Relaxed crystal structures

TlBiS2 (Fd-3m), relaxed in r2SCAN+rVV10:
{"group": "Fd-3m", "origin": 2, "cell": {"a": 11.922}, "sites": [["Tl", "16c", 0, 0, 0], ["Bi", "16d", 0.5, 0.5, 0.5], ["S", "32e", 0.261, 0.261, 0.261]]}

PbBi2OS3 (P4/nmm), relaxed in r2SCAN+rVV10:
{"group": "P4/nmm", "origin": 2, "cell": {"a": 4.032, "c": 19.582}, "sites": [["O", "2a", 0.75, 0.25, 0], ["Bi", "2c", 0.25, 0.25, 0.0622], ["Bi", "2c", 0.25, 0.25, 0.7426], ["Pb", "2c", 0.25, 0.25, 0.4258], ["S", "2c", 0.25, 0.25, 0.8704], ["S", "2c", 0.25, 0.25, 0.2691], ["S", "2c", 0.25, 0.25, 0.5793]]}

YBiOS2 (P4/nmm), relaxed in r2SCAN+rVV10:
{"group": "P4/nmm", "origin": 2, "cell": {"a": 3.903, "c": 13.936}, "sites": [["O", "2a", 0.75, 0.25, 0], ["Y", "2c", 0.25, 0.25, 0.0796], ["Bi", "2c", 0.25, 0.25, 0.6364], ["S", "2c", 0.25, 0.25, 0.8163], ["S", "2c", 0.25, 0.25, 0.3932]]}

TlBiS2 (I41/amd), relaxed in r2SCAN+rVV10:
{"group": "I4_1/amd", "origin": 1, "cell": {"a": 5.886, "c": 12.015}, "sites": [["Bi", "4a", 0, 0, 0], ["Tl", "4b", 0, 0, 0.5], ["S", "8e", 0, 0, 0.2315]]}

YBi3O2S4 (P4mm), relaxed in r2SCAN+rVV10:
{"group": "P4mm", "cell": {"a": 3.925, "c": 13.918}, "sites": [["O", "2c", 0.5, 0, 0], ["Y", "1a", 0, 0, 0.0811], ["S", "1b", 0.5, 0.5, 0.1803], ["Bi", "1b", 0.5, 0.5, 0.3619], ["S", "1a", 0, 0, 0.3846], ["Bi", "1b", 0.5, 0.5, 0.9114], ["S", "1a", 0, 0, 0.8091], ["Bi", "1a", 0, 0, 0.6307], ["S", "1b", 0.5, 0.5, 0.5987]]}

BiSbOS2 (P4/nmm), relaxed in r2SCAN+rVV10:
{"group": "P4/nmm", "origin": 2, "cell": {"a": 3.895, "c": 13.699}, "sites": [["O", "2a", 0.75, 0.25, 0], ["Bi", "2c", 0.25, 0.25, 0.0927], ["Sb", "2c", 0.25, 0.25, 0.6332], ["S", "2c", 0.25, 0.25, 0.8083], ["S", "2c", 0.25, 0.25, 0.3843]]}

Bi2ThO3S2 (P4/nmm), relaxed in r2SCAN+rVV10:
{"group": "P4/nmm", "origin": 2, "cell": {"a": 3.952, "c": 19.529}, "sites": [["O", "2a", 0.75, 0.25, 0], ["Th", "2c", 0.25, 0.25, 0.0715], ["O", "4f", 0.75, 0.25, 0.1426], ["Bi", "2c", 0.25, 0.25, 0.7931], ["S", "2c", 0.25, 0.25, 0.277], ["Bi", "2c", 0.25, 0.25, 0.4052], ["S", "2c", 0.25, 0.25, 0.5766]]}
